Relaxed structures: amorphous Si56Al44 oxynitride with 39% N

A learned potential made each cell by melting and quenching, and DFT then relaxed it at 0 K.

A cell of the glass, with its volume free (Al17N23O37Si23), relaxed in r2SCAN+rVV10:
100
Lattice="10.5023 0 0 0 10.5023 0 0 0 10.5023" pbc="T T T"
O 5.449 1.804 0.229
Si 6.581 0.513 0.372
N 8.312 0.477 0.353
N 3.769 3.6 0.485
O 2.26 8.901 0.517
Si 3.748 1.909 0.662
O 4.436 7.129 0.732
Si 2.827 7.356 0.781
N 9.304 8.359 0.768
Si 5.89 6.468 1.033
O 0.016 3.515 1.089
Al 8.272 6.937 1.283
N 5.852 4.707 1.391
Si 9.284 9.999 1.448
O 0.356 10.468 1.532
O 6.06 10.232 1.686
Al 1.527 9.356 2.207
N 3.801 1.886 2.344
O 7.25 2.385 2.261
Al 4.244 3.736 2.329
N 6.69 7.309 2.337
O 2.265 7.4 2.31
Si 6.959 3.977 2.491
Si 9.967 4.17 2.465
N 8.376 5.053 2.584
O 0.334 5.511 2.566
Al 6.894 9.155 2.746
N 8.626 9.747 3.002
O 3.065 9.884 3.099
Al 0.991 6.818 3.418
O 3.318 4.551 3.486
Si 3.557 0.896 3.644
O 9.805 3.005 3.551
Al 6.535 1.818 3.84
N 0.756 8.654 3.794
N 5.974 3.612 3.909
Al 5.896 7.168 4.087
O 9.071 7.326 4.095
Si 8.421 5.859 4.224
N 4.127 7.066 4.247
Si 9.583 8.926 4.168
Al 2.932 8.502 4.336
O 5.104 0.781 4.37
O 6.2 8.894 4.352
Si 3.368 5.641 4.657
O 2.522 1.39 4.75
O 9.604 5.028 5.015
N 6.914 5.864 4.989
N 1.738 6.074 4.957
O 7.735 1.454 5.089
Al 9.579 3.062 5.307
Si 5.989 4.464 5.381
Al 5.264 9.843 5.514
O 9.049 9.524 5.623
O 10.123 1.348 5.706
O 0.909 3.468 5.679
Si 0.665 5.082 5.736
N 3.57 9.331 5.817
Al 1.349 1.746 5.921
Si 8.724 0.553 6.034
N 4.368 5.006 6.061
N 6.114 3.328 6.725
O 1.128 8.582 6.811
O 6.288 9.913 6.846
N 8.831 3.539 7.026
Si 2.7 8.85 7.131
N 0.294 5.547 7.267
Si 4.602 3.8 7.389
O 1.488 1.358 7.594
Al 4.488 6.349 7.63
O 2.929 7.148 7.62
N 8.163 0.902 7.742
Si 7.475 2.776 7.687
Al 1.037 7.098 7.741
O 3.633 2.579 7.793
Si 9.319 4.963 7.882
O 8.112 6.034 7.869
O 5.842 7.332 7.957
Si 7.107 9.968 8.19
O 2.916 9.574 8.52
N 8.138 8.642 8.635
Si 2.327 2.13 8.7
Si 7.251 7.115 8.727
N 4.556 4.844 8.758
O 6.99 3.137 9.194
O 0.126 7.404 9.158
Al 9.288 0.828 9.34
O 1.671 3.668 9.255
O 10.278 2.161 9.382
O 10.49 9.971 9.354
O 6.153 10.33 9.442
O 9.632 4.707 9.482
Si 9.613 8.531 9.584
Al 1.83 10.084 9.744
Al 3.021 4.747 9.859
Si 0.104 3.554 10
N 2.614 1.223 10.107
Al 5.596 3.691 10.206
N 7.101 6.593 10.349
O 2.241 6.196 10.356

A cell of the glass, with its volume free (Al18N22O36Si21), relaxed in r2SCAN+rVV10:
97
Lattice="10.3591 0 0 0 10.3591 0 0 0 10.3591" pbc="T T T"
O 6.475 5.491 0.042
O 8.118 0.342 0.108
Al 4.047 7.948 0.07
Al 1.596 9.954 0.078
N 6.98 2.88 0.293
O 4.336 3.963 0.371
N 8.253 7.955 0.493
O 10.3 9.191 0.518
Si 6.832 1.198 0.616
Si 8.642 3.302 0.592
O 1.461 4.403 0.587
Si 0.214 5.554 0.641
Al 3.137 5.162 0.73
O 9.094 4.897 0.76
N 1.318 1.187 0.852
O 2.685 8.783 0.927
Al 6.945 6.814 1.02
O 5.255 7.41 1.351
Si 9.563 8.066 1.626
N 0.331 6.77 1.84
O 9.011 2.588 1.97
O 6.532 0.927 2.236
O 3.529 1.039 2.238
O 3.248 6.214 2.167
Si 1.925 1.046 2.401
O 7.335 6.536 2.676
Si 4.577 6.86 2.879
Al 2.375 8.351 2.873
Al 4.961 1.525 2.971
O 1.425 9.882 3.095
N 9.172 8.456 3.222
O 0.949 4.763 3.27
Al 9.782 2.199 3.441
O 5.685 3.054 3.36
O 3.332 3.774 3.413
N 1.236 2.136 3.468
Si 0.433 6.272 3.581
N 4.096 8.33 3.562
Al 7.407 0.516 3.85
Si 8.224 7.167 3.87
Si 1.823 3.599 3.959
O 6.51 9.436 4.002
N 5.103 5.7 4.123
N 9.17 0.643 4.217
Si 4.718 3.998 4.211
N 1.473 7.418 4.308
Al 10.304 9.553 4.258
N 9.35 6.037 4.458
Si 5.019 9.334 4.541
O 4.55 0.611 4.562
O 9.21 3.135 4.839
O 7.152 7.332 5.127
O 6.979 1.614 5.305
Si 6.137 6.125 5.419
O 1.859 3.839 5.529
Al 8.921 4.663 5.578
Al 8.736 1.641 5.763
N 4.66 3.328 5.876
Al 4.227 1.444 6.115
N 7.091 4.807 6.086
Si 1.36 7.727 6.054
O 4.989 8.941 6.114
N 0.344 9.144 6.067
Al 6.46 2.962 6.515
O 2.646 1.001 6.632
Al 1.202 4.592 6.872
N 0.665 6.438 6.971
N 5.281 6.375 6.979
N 9.926 1.286 7.141
N 2.759 7.784 7.147
N 9.813 4.211 7.303
Al 4.263 4.56 7.287
Si 4.422 7.982 7.296
Si 10.218 10.021 7.437
O 7.843 2.51 7.463
O 5.194 0.996 7.555
Si 6.676 5.455 7.721
O 2.668 4.911 7.851
Si 9.371 2.679 8.038
Si 2.178 1.064 8.141
Al 9.649 5.94 8.076
N 5.751 4.122 8.34
O 7.952 6.239 8.268
Al 2.051 6.549 8.383
O 9.115 9.246 8.425
O 1.116 10.162 8.599
O 1.768 2.52 8.653
N 4.823 8.693 8.844
Si 4.826 0.071 8.86
O 3.26 0.457 9.234
O 0.391 6.235 9.496
N 9.641 2.793 9.69
O 3.15 6.504 9.853
Si 8.803 9.307 10.014
Si 5.829 4.052 10.09
O 5.576 0.572 10.199
Al 1.03 2.667 10.255
